Relaxed structures: ZnO/Mg0.3125Cd0.0625Zn0.625O on ZnO(0001)

Each layer is strained to the substrate's lattice, and an alloy is one quasirandom cell.

A superlattice of the two layers (Cd2Mg8O48Zn38), relaxed in r2SCAN:
96
Lattice="6.456 0 0 -3.228 5.5911 0 0 0 31.4384" pbc="T T T"
O -1.602 4.651 0.597
O 0.027 1.865 0.657
O 3.23 1.861 0.673
O 1.625 4.632 0.655
Zn 1.623 0.907 1.295
Zn 4.862 0.918 1.266
Zn -0.001 3.726 1.301
Zn 3.253 3.73 1.295
O 4.856 0.919 3.245
O 1.626 0.913 3.263
O 0.007 3.718 3.267
O 3.247 3.719 3.263
Zn 0.01 1.849 3.887
Zn 3.245 1.849 3.883
Zn -1.602 4.647 3.913
Zn 1.628 4.65 3.887
O 0.004 1.855 5.862
O 3.234 1.855 5.858
O -1.61 4.651 5.882
O 1.619 4.652 5.862
Zn 1.619 0.929 6.499
Zn 4.846 0.924 6.499
Zn 0.009 3.716 6.5
Zn 3.228 3.715 6.499
O 1.611 0.933 8.473
O 4.838 0.928 8.473
O 0.001 3.721 8.473
O 3.221 3.72 8.473
Zn -0.005 1.859 9.112
Zn 3.225 1.859 9.113
Zn -1.618 4.655 9.089
Zn 1.61 4.657 9.112
O -0.011 1.862 11.087
O 3.221 1.863 11.088
O -1.622 4.659 11.06
O 1.606 4.661 11.087
Zn 1.604 0.923 11.709
Zn 4.833 0.932 11.731
Zn -0.016 3.732 11.709
Zn 3.227 3.733 11.709
O 1.603 0.916 13.678
O 4.832 0.934 13.713
O -0.026 3.74 13.679
O 3.234 3.741 13.679
Zn 0.007 1.878 14.302
Zn 3.2 1.877 14.297
Zn 1.603 4.642 14.303
Zn -1.624 4.663 14.363
O 0.096 1.931 16.26
O 3.099 1.935 16.253
O 1.601 4.538 16.262
O -1.624 4.663 16.356
Zn 1.602 0.942 16.987
Cd 4.82 0.942 17.042
Zn -0.007 3.728 16.993
Zn 3.213 3.729 16.985
O 1.597 0.934 18.972
O 0.005 3.724 18.978
O 3.22 3.741 18.97
O 4.856 0.926 19.214
Zn 3.195 1.884 19.643
Mg 1.607 4.624 19.644
Mg -1.608 4.657 19.564
Mg 0.027 1.889 19.654
O -1.617 4.665 21.527
O -0.007 1.871 21.609
O 3.219 1.873 21.618
O 1.608 4.663 21.596
Zn 1.606 0.921 22.225
Mg 4.834 0.933 22.205
Zn -0.013 3.744 22.228
Zn 3.232 3.748 22.224
O 1.607 0.928 24.189
O 4.861 0.952 24.18
O -0.01 3.736 24.191
O 3.252 3.754 24.188
Mg 0.017 1.882 24.798
Zn 3.226 1.873 24.782
Zn 1.613 4.67 24.794
Zn -1.597 4.676 24.867
O 0.104 1.929 26.738
O 3.107 1.937 26.741
O 1.611 4.537 26.753
O -1.608 4.664 26.86
Zn 1.608 0.948 27.485
Cd 4.829 0.944 27.527
Zn 0.009 3.718 27.493
Zn 3.224 3.729 27.478
O 1.604 0.928 29.469
O 0.014 3.719 29.478
O 3.229 3.739 29.466
O 4.86 0.922 29.692
Mg 0.029 1.88 30.142
Zn 3.206 1.878 30.134
Mg 1.615 4.625 30.139
Mg -1.599 4.652 30.068
